Relaxed structures: Y3InN

Biaxial strain was applied to Y3InN in the (001) plane. Positive strain is tensile. Indices refer to the conventional cell of the ordered crystal (Pm-3m). The atoms and the rest of the lattice relaxed, so that the only stress is the imposed one.

Y3InN (Pm-3m), relaxed in BEEF-vdW (VASP):
{"group": "Pm-3m", "cell": {"a": 4.826}, "sites": [["In", "1a", 0, 0, 0], ["N", "1b", 0.5, 0.5, 0.5], ["Y", "3c", 0, 0.5, 0.5]]}

Y3InN (Pm-3m), relaxed in r2SCAN+SOC (our DFT code):
{"group": "Pm-3m", "cell": {"a": 4.809}, "sites": [["In", "1a", 0, 0, 0], ["N", "1b", 0.5, 0.5, 0.5], ["Y", "3c", 0, 0.5, 0.5]]}

Y3InN (Pm-3m), relaxed in HSE06 (our DFT code):
{"group": "Pm-3m", "cell": {"a": 4.802}, "sites": [["In", "1a", 0, 0, 0], ["N", "1b", 0.5, 0.5, 0.5], ["Y", "3c", 0, 0.5, 0.5]]}

Y3InN (Pm-3m), relaxed in AM05 (SIESTA):
{"group": "Pm-3m", "cell": {"a": 4.774}, "sites": [["In", "1a", 0, 0, 0], ["N", "1b", 0.5, 0.5, 0.5], ["Y", "3c", 0, 0.5, 0.5]]}

Y3InN (Pm-3m), +0.75% biaxial strain in the (001) plane, relaxed in r2SCAN (our DFT code):
{"group": "P4/mmm", "cell": {"a": 4.846, "c": 4.793}, "sites": [["In", "1a", 0, 0, 0], ["N", "1d", 0.5, 0.5, 0.5], ["Y", "1c", 0.5, 0.5, 0], ["Y", "2e", 0, 0.5, 0.5]]}

Y3InN (Pm-3m), +0.75% biaxial strain in the (001) plane, relaxed in PBEsol (our DFT code):
{"group": "P4/mmm", "cell": {"a": 4.796, "c": 4.744}, "sites": [["In", "1a", 0, 0, 0], ["N", "1d", 0.5, 0.5, 0.5], ["Y", "1c", 0.5, 0.5, 0], ["Y", "2e", 0, 0.5, 0.5]]}

Y3InN (Pm-3m), +0.75% biaxial strain in the (001) plane, relaxed in BEEF-vdW (VASP):
{"group": "P4/mmm", "cell": {"a": 4.862, "c": 4.808}, "sites": [["In", "1a", 0, 0, 0], ["N", "1d", 0.5, 0.5, 0.5], ["Y", "1c", 0.5, 0.5, 0], ["Y", "2e", 0, 0.5, 0.5]]}

Y3InN (Pm-3m), +0.75% biaxial strain in the (001) plane, relaxed in r2SCAN+SOC (our DFT code):
{"group": "P4/mmm", "cell": {"a": 4.845, "c": 4.792}, "sites": [["In", "1a", 0, 0, 0], ["N", "1d", 0.5, 0.5, 0.5], ["Y", "1c", 0.5, 0.5, 0], ["Y", "2e", 0, 0.5, 0.5]]}

Y3InN (Pm-3m), +0.75% biaxial strain in the (001) plane, relaxed in HSE06 (our DFT code):
{"group": "P4/mmm", "cell": {"a": 4.838, "c": 4.784}, "sites": [["In", "1a", 0, 0, 0], ["N", "1d", 0.5, 0.5, 0.5], ["Y", "1c", 0.5, 0.5, 0], ["Y", "2e", 0, 0.5, 0.5]]}

Y3InN (Pm-3m), +0.75% biaxial strain in the (001) plane, relaxed in AM05 (SIESTA):
{"group": "P4/mmm", "cell": {"a": 4.81, "c": 4.757}, "sites": [["In", "1a", 0, 0, 0], ["N", "1d", 0.5, 0.5, 0.5], ["Y", "1c", 0.5, 0.5, 0], ["Y", "2e", 0, 0.5, 0.5]]}

Y3InN (Pm-3m), +1.5% biaxial strain in the (001) plane, relaxed in r2SCAN (our DFT code):
{"group": "P4/mmm", "cell": {"a": 4.882, "c": 4.776}, "sites": [["In", "1a", 0, 0, 0], ["N", "1d", 0.5, 0.5, 0.5], ["Y", "1c", 0.5, 0.5, 0], ["Y", "2e", 0, 0.5, 0.5]]}

Y3InN (Pm-3m), +1.5% biaxial strain in the (001) plane, relaxed in PBEsol (our DFT code):
{"group": "P4/mmm", "cell": {"a": 4.832, "c": 4.729}, "sites": [["In", "1a", 0, 0, 0], ["N", "1d", 0.5, 0.5, 0.5], ["Y", "1c", 0.5, 0.5, 0], ["Y", "2e", 0, 0.5, 0.5]]}

Y3InN (Pm-3m), +1.5% biaxial strain in the (001) plane, relaxed in BEEF-vdW (VASP):
{"group": "P4/mmm", "cell": {"a": 4.898, "c": 4.791}, "sites": [["In", "1a", 0, 0, 0], ["N", "1d", 0.5, 0.5, 0.5], ["Y", "1c", 0.5, 0.5, 0], ["Y", "2e", 0, 0.5, 0.5]]}

Y3InN (Pm-3m), +1.5% biaxial strain in the (001) plane, relaxed in r2SCAN+SOC (our DFT code):
{"group": "P4/mmm", "cell": {"a": 4.881, "c": 4.775}, "sites": [["In", "1a", 0, 0, 0], ["N", "1d", 0.5, 0.5, 0.5], ["Y", "1c", 0.5, 0.5, 0], ["Y", "2e", 0, 0.5, 0.5]]}

Y3InN (Pm-3m), +1.5% biaxial strain in the (001) plane, relaxed in HSE06 (our DFT code):
{"group": "P4/mmm", "cell": {"a": 4.874, "c": 4.768}, "sites": [["In", "1a", 0, 0, 0], ["N", "1d", 0.5, 0.5, 0.5], ["Y", "1c", 0.5, 0.5, 0], ["Y", "2e", 0, 0.5, 0.5]]}

Y3InN (Pm-3m), +1.5% biaxial strain in the (001) plane, relaxed in AM05 (SIESTA):
{"group": "P4/mmm", "cell": {"a": 4.846, "c": 4.742}, "sites": [["In", "1a", 0, 0, 0], ["N", "1d", 0.5, 0.5, 0.5], ["Y", "1c", 0.5, 0.5, 0], ["Y", "2e", 0, 0.5, 0.5]]}

Y3InN (Pm-3m), +2.25% biaxial strain in the (001) plane, relaxed in r2SCAN (our DFT code):
{"group": "P4/mmm", "cell": {"a": 4.918, "c": 4.76}, "sites": [["In", "1a", 0, 0, 0], ["N", "1d", 0.5, 0.5, 0.5], ["Y", "1c", 0.5, 0.5, 0], ["Y", "2e", 0, 0.5, 0.5]]}

Y3InN (Pm-3m), +2.25% biaxial strain in the (001) plane, relaxed in PBEsol (our DFT code):
{"group": "P4/mmm", "cell": {"a": 4.868, "c": 4.713}, "sites": [["In", "1a", 0, 0, 0], ["N", "1d", 0.5, 0.5, 0.5], ["Y", "1c", 0.5, 0.5, 0], ["Y", "2e", 0, 0.5, 0.5]]}

Y3InN (Pm-3m), +2.25% biaxial strain in the (001) plane, relaxed in LDA (GPAW):
{"group": "P4/mmm", "cell": {"a": 4.813, "c": 4.661}, "sites": [["In", "1a", 0, 0, 0], ["N", "1d", 0.5, 0.5, 0.5], ["Y", "1c", 0.5, 0.5, 0], ["Y", "2e", 0, 0.5, 0.5]]}

Y3InN (Pm-3m), +2.25% biaxial strain in the (001) plane, relaxed in BEEF-vdW (VASP):
{"group": "P4/mmm", "cell": {"a": 4.935, "c": 4.774}, "sites": [["In", "1a", 0, 0, 0], ["N", "1d", 0.5, 0.5, 0.5], ["Y", "1c", 0.5, 0.5, 0], ["Y", "2e", 0, 0.5, 0.5]]}

Y3InN (Pm-3m), +2.25% biaxial strain in the (001) plane, relaxed in r2SCAN+SOC (our DFT code):
{"group": "P4/mmm", "cell": {"a": 4.917, "c": 4.759}, "sites": [["In", "1a", 0, 0, 0], ["N", "1d", 0.5, 0.5, 0.5], ["Y", "1c", 0.5, 0.5, 0], ["Y", "2e", 0, 0.5, 0.5]]}

Y3InN (Pm-3m), +2.25% biaxial strain in the (001) plane, relaxed in HSE06 (our DFT code):
{"group": "P4/mmm", "cell": {"a": 4.91, "c": 4.751}, "sites": [["In", "1a", 0, 0, 0], ["N", "1d", 0.5, 0.5, 0.5], ["Y", "1c", 0.5, 0.5, 0], ["Y", "2e", 0, 0.5, 0.5]]}

Y3InN (Pm-3m), +2.25% biaxial strain in the (001) plane, relaxed in AM05 (SIESTA):
{"group": "P4/mmm", "cell": {"a": 4.882, "c": 4.727}, "sites": [["In", "1a", 0, 0, 0], ["N", "1d", 0.5, 0.5, 0.5], ["Y", "1c", 0.5, 0.5, 0], ["Y", "2e", 0, 0.5, 0.5]]}

Y3InN (Pm-3m), +2.25% biaxial strain in the (001) plane, other dimensions held, relaxed in r2SCAN (our DFT code):
{"group": "P4/mmm", "cell": {"a": 4.918, "c": 4.81}, "sites": [["In", "1a", 0, 0, 0], ["N", "1d", 0.5, 0.5, 0.5], ["Y", "1c", 0.5, 0.5, 0], ["Y", "2e", 0, 0.5, 0.5]]}

Y3InN (Pm-3m), +2.25% biaxial strain in the (001) plane, other dimensions held, relaxed in PBEsol (our DFT code):
{"group": "P4/mmm", "cell": {"a": 4.868, "c": 4.761}, "sites": [["In", "1a", 0, 0, 0], ["N", "1d", 0.5, 0.5, 0.5], ["Y", "1c", 0.5, 0.5, 0], ["Y", "2e", 0, 0.5, 0.5]]}

Y3InN (Pm-3m), +2.25% biaxial strain in the (001) plane, other dimensions held, relaxed in BEEF-vdW (VASP):
{"group": "P4/mmm", "cell": {"a": 4.935, "c": 4.826}, "sites": [["In", "1a", 0, 0, 0], ["N", "1d", 0.5, 0.5, 0.5], ["Y", "1c", 0.5, 0.5, 0], ["Y", "2e", 0, 0.5, 0.5]]}

Y3InN (Pm-3m), +2.25% biaxial strain in the (001) plane, other dimensions held, relaxed in r2SCAN+SOC (our DFT code):
{"group": "P4/mmm", "cell": {"a": 4.917, "c": 4.809}, "sites": [["In", "1a", 0, 0, 0], ["N", "1d", 0.5, 0.5, 0.5], ["Y", "1c", 0.5, 0.5, 0], ["Y", "2e", 0, 0.5, 0.5]]}

Y3InN (Pm-3m), +2.25% biaxial strain in the (001) plane, other dimensions held, relaxed in HSE06 (our DFT code):
{"group": "P4/mmm", "cell": {"a": 4.91, "c": 4.802}, "sites": [["In", "1a", 0, 0, 0], ["N", "1d", 0.5, 0.5, 0.5], ["Y", "1c", 0.5, 0.5, 0], ["Y", "2e", 0, 0.5, 0.5]]}

Y3InN (Pm-3m), +2.25% biaxial strain in the (001) plane, other dimensions held, relaxed in AM05 (SIESTA):
{"group": "P4/mmm", "cell": {"a": 4.882, "c": 4.774}, "sites": [["In", "1a", 0, 0, 0], ["N", "1d", 0.5, 0.5, 0.5], ["Y", "1c", 0.5, 0.5, 0], ["Y", "2e", 0, 0.5, 0.5]]}
